Relaxed structures: Im-3m Na(110) on Cmcm Hf3AlN(001)

9 cells of Na(110) on 6 of Hf3AlN(001), with [1-12] along [100]; the film is strained by +4.2% and −3.5% in the plane and +0.3% along its normal. The learned potential PET-MAD placed the film on the substrate, for up to three pairs of terminations. DFT then relaxed up to 6 Å on each side of the interface, with the rest of the substrate held and the rest of the film rigid, and the same atoms of each slab alone.

The interface (Al18Hf54N18Na36), relaxed in r2SCAN+rVV10:
126
Lattice="9.8844 0 0 0 11.3254 0 0 0 36" pbc="T T F"
Al 0.002 2.787 6.534
Al 3.296 2.787 6.534
Al 6.591 2.787 6.534
Al 1.649 8.45 6.534
Al 4.944 8.45 6.534
Al 8.239 8.45 6.534
Hf 1.646 5.165 6.775
Hf 4.941 5.165 6.775
Hf 8.236 5.165 6.775
Hf 3.293 10.828 6.775
Hf 6.588 10.828 6.775
Hf 9.883 10.828 6.775
Hf 1.646 1.46 8.5
Hf 4.941 1.46 8.5
Hf 8.236 1.46 8.5
Hf 3.294 7.123 8.5
Hf 6.588 7.123 8.5
Hf 9.883 7.123 8.5
N 1.647 5.649 8.903
N 4.941 5.649 8.903
N 8.236 5.649 8.903
N -0.001 11.312 8.903
N 3.294 11.312 8.903
N 6.589 11.312 8.903
Hf 3.294 4.194 9.238
Hf 6.589 4.194 9.238
Hf 9.883 4.194 9.238
Hf 1.646 9.857 9.238
Hf 4.941 9.857 9.238
Hf 8.236 9.857 9.238
Hf 0.001 0.471 11.075
Hf 3.295 0.471 11.075
Hf 6.59 0.471 11.075
Al 1.649 2.783 11.085
Al 4.943 2.783 11.085
Al 8.238 2.783 11.085
Hf 1.648 6.134 11.075
Hf 4.943 6.134 11.075
Hf 8.238 6.134 11.075
Al 0.001 8.445 11.085
Al 3.296 8.445 11.085
Al 6.591 8.445 11.085
Hf 0 4.207 12.912
Hf 3.295 4.207 12.912
Hf 6.59 4.207 12.912
Hf 1.647 9.87 12.912
Hf 4.942 9.87 12.912
Hf 8.237 9.87 12.912
N 0 0 13.283
N 3.295 0 13.283
N 6.59 0 13.283
N 1.647 5.663 13.283
N 4.942 5.663 13.283
N 8.237 5.663 13.283
Hf 1.643 1.463 13.654
Hf 4.941 1.467 13.66
Hf 8.237 1.465 13.656
Hf 3.296 7.125 13.66
Hf 6.592 7.123 13.662
Hf 9.883 7.124 13.659
Al 3.277 2.834 15.516
Al 6.595 2.827 15.53
Al 9.883 2.818 15.532
Hf 1.649 5.141 15.466
Hf 4.946 5.136 15.467
Hf 8.243 5.133 15.466
Al 1.642 8.525 15.486
Al 4.947 8.53 15.492
Al 8.239 8.537 15.491
Hf 3.288 10.822 15.471
Hf 6.586 10.839 15.488
Hf 9.876 10.837 15.493
Hf 0.008 7.053 17.235
Hf 6.607 7.058 17.237
Hf 1.64 1.371 17.343
Hf 4.906 1.393 17.302
Hf 3.296 7.067 17.254
Hf 8.228 1.386 17.369
N 1.661 5.606 17.77
N 4.963 5.621 17.771
N 8.259 5.604 17.76
N 3.279 11.233 17.77
N 9.871 11.219 17.827
N 6.554 11.263 17.816
Hf 0.03 4.183 18.035
Hf 3.327 4.199 18.029
Hf 1.643 9.793 18.021
Hf 4.919 9.831 18.043
Hf 6.616 4.197 18.054
Hf 8.191 9.806 18.053
Na 8.336 6.749 20.119
Na 5.01 7.102 20.086
Na 6.23 0.978 20.22
Na 1.701 6.485 20.227
Na 9.777 0.13 20.409
Na 2.527 2.256 20.614
Na 8.74 3.252 20.961
Na 3.032 9.678 21.094
Na 5.265 4.071 21.176
Na 7.06 9.358 21.753
Na 0.984 4.552 23.44
Na 0.409 8.415 23.382
Na 7.388 5.739 23.583
Na 3.946 6.947 23.588
Na 1.107 0.719 23.682
Na 7.553 1.565 23.697
Na 4.497 10.698 23.821
Na 4.19 2.969 23.966
Na 5.871 0.587 26.598
Na 2.576 1.846 26.598
Na 9.165 3.104 26.598
Na 5.871 4.362 26.598
Na 2.576 5.621 26.598
Na 9.165 6.879 26.598
Na 5.871 8.138 26.598
Na 2.576 9.396 26.598
Na 9.165 10.654 26.598
Na 0.929 0.591 29.562
Na 7.518 1.85 29.562
Na 4.223 3.108 29.562
Na 0.929 4.367 29.562
Na 7.518 5.625 29.562
Na 4.223 6.883 29.562
Na 0.929 8.142 29.562
Na 7.518 9.4 29.562
Na 4.223 10.658 29.562

The strained slab of Im-3m Na(110) alone (Na36), relaxed in r2SCAN+rVV10:
36
Lattice="9.8844 0 0 0 11.3254 0 0 0 22.4" pbc="T T F"
Na 5.844 0.55 6.794
Na 2.554 1.831 6.804
Na 9.14 3.072 6.791
Na 5.847 4.327 6.799
Na 2.561 5.601 6.8
Na 9.14 6.842 6.789
Na 5.848 8.099 6.799
Na 2.554 9.376 6.794
Na 9.142 10.628 6.806
Na 0.897 0.571 9.706
Na 7.489 1.823 9.697
Na 4.194 3.093 9.71
Na 0.894 4.338 9.697
Na 7.486 5.604 9.703
Na 4.185 6.866 9.707
Na 0.893 8.119 9.696
Na 7.478 9.373 9.704
Na 4.189 10.642 9.703
Na 5.86 0.554 12.648
Na 2.565 1.813 12.648
Na 9.155 3.071 12.648
Na 5.86 4.329 12.648
Na 2.565 5.588 12.648
Na 9.155 6.846 12.648
Na 5.86 8.104 12.648
Na 2.565 9.363 12.648
Na 9.155 10.621 12.648
Na 0.918 0.558 15.611
Na 7.507 1.817 15.611
Na 4.213 3.075 15.611
Na 0.918 4.333 15.611
Na 7.507 5.592 15.611
Na 4.213 6.85 15.611
Na 0.918 8.108 15.611
Na 7.507 9.367 15.611
Na 4.213 10.625 15.611

The interface (Al18Hf54N18Na36), relaxed in r2SCAN+rVV10:
126
Lattice="9.8844 0 0 0 11.3254 0 0 0 36" pbc="T T F"
Hf 0.003 4.183 6.517
Hf 3.297 4.183 6.517
Hf 6.592 4.183 6.517
Hf 1.65 9.846 6.517
Hf 4.945 9.846 6.517
Hf 8.24 9.846 6.517
N 1.645 5.598 6.676
N 4.94 5.598 6.676
N 8.235 5.598 6.676
N 3.292 11.261 6.676
N 6.587 11.261 6.676
N 9.882 11.261 6.676
Hf 1.645 1.432 7.122
Hf 4.939 1.432 7.122
Hf 8.234 1.432 7.122
Hf 3.292 7.094 7.122
Hf 6.587 7.094 7.122
Hf 9.882 7.094 7.122
Al 0.007 2.844 8.985
Al 3.301 2.844 8.985
Al 6.596 2.844 8.985
Hf 1.649 5.199 9.006
Hf 4.944 5.199 9.006
Hf 8.239 5.199 9.006
Al 1.654 8.507 8.985
Al 4.949 8.507 8.985
Al 8.244 8.507 8.985
Hf 0.002 10.862 9.006
Hf 3.297 10.862 9.006
Hf 6.592 10.862 9.006
Hf 1.647 1.463 10.856
Hf 4.942 1.463 10.856
Hf 8.236 1.463 10.856
Hf -0.001 7.125 10.856
Hf 3.294 7.125 10.856
Hf 6.589 7.125 10.856
N 0 0 11.207
N 3.295 0 11.207
N 6.59 0 11.207
N 1.647 5.663 11.207
N 4.942 5.663 11.207
N 8.237 5.663 11.207
Hf 0 4.207 11.579
Hf 3.295 4.207 11.579
Hf 6.59 4.207 11.579
Hf 1.647 9.87 11.579
Hf 4.942 9.87 11.579
Hf 8.237 9.87 11.579
Hf 0.001 0.471 13.421
Hf 3.295 0.479 13.424
Hf 6.593 0.488 13.423
Al 1.642 2.789 13.425
Al 4.94 2.79 13.429
Al 8.244 2.791 13.429
Hf 1.647 6.146 13.428
Hf 4.939 6.132 13.422
Hf 8.237 6.139 13.423
Al 0 8.45 13.426
Al 3.299 8.448 13.427
Al 6.587 8.448 13.417
Hf 0.003 4.216 15.29
Hf 3.284 4.209 15.279
Hf 6.59 4.199 15.288
Hf 1.654 9.862 15.283
Hf 4.95 9.877 15.272
Hf 8.231 9.873 15.267
N 6.593 0.003 15.606
N 4.935 5.643 15.612
N 1.642 5.662 15.622
N 8.239 5.654 15.611
N 0.001 11.305 15.612
N 3.304 11.316 15.611
Hf 1.642 1.455 15.982
Hf 4.95 1.494 16.03
Hf 8.255 1.472 16.009
Hf 3.3 7.137 16.014
Hf 6.576 7.118 15.965
Hf 9.878 7.159 16.024
Hf 4.91 5.121 17.746
Hf 3.346 10.828 17.743
Hf 9.869 10.781 17.741
Hf 6.584 10.851 17.739
Hf 1.629 5.196 17.767
Hf 8.255 5.208 17.752
Al 3.22 2.807 17.904
Al 1.68 8.505 17.937
Al 4.99 8.458 17.934
Al 8.116 8.484 17.91
Al 0.039 2.813 17.962
Al 6.686 2.851 17.955
Na 5.096 1.673 20.279
Na 3.184 7.162 20.321
Na 8.488 0.993 20.434
Na 9.631 7.8 20.423
Na 2.433 3.551 20.738
Na 6.143 9.379 20.715
Na 9.21 4.244 20.805
Na 6.235 5.612 20.773
Na 2.027 10.714 20.818
Na 4.233 0.605 23.639
Na 1.016 5.708 23.605
Na 0.898 1.869 23.659
Na 7.448 3.102 23.698
Na 4.255 4.442 23.697
Na 7.611 6.944 23.73
Na 4.262 8.182 23.715
Na 7.583 10.716 23.688
Na 0.912 9.359 23.809
Na 9.201 0.608 26.635
Na 5.906 1.867 26.635
Na 2.611 3.125 26.635
Na 9.201 4.383 26.635
Na 5.906 5.642 26.635
Na 2.611 6.9 26.635
Na 9.201 8.159 26.635
Na 5.906 9.417 26.635
Na 2.611 10.675 26.635
Na 4.259 0.612 29.599
Na 0.964 1.871 29.599
Na 7.554 3.129 29.599
Na 4.259 4.388 29.599
Na 0.964 5.646 29.599
Na 7.554 6.904 29.599
Na 4.259 8.163 29.599
Na 0.964 9.421 29.599
Na 7.554 10.679 29.599
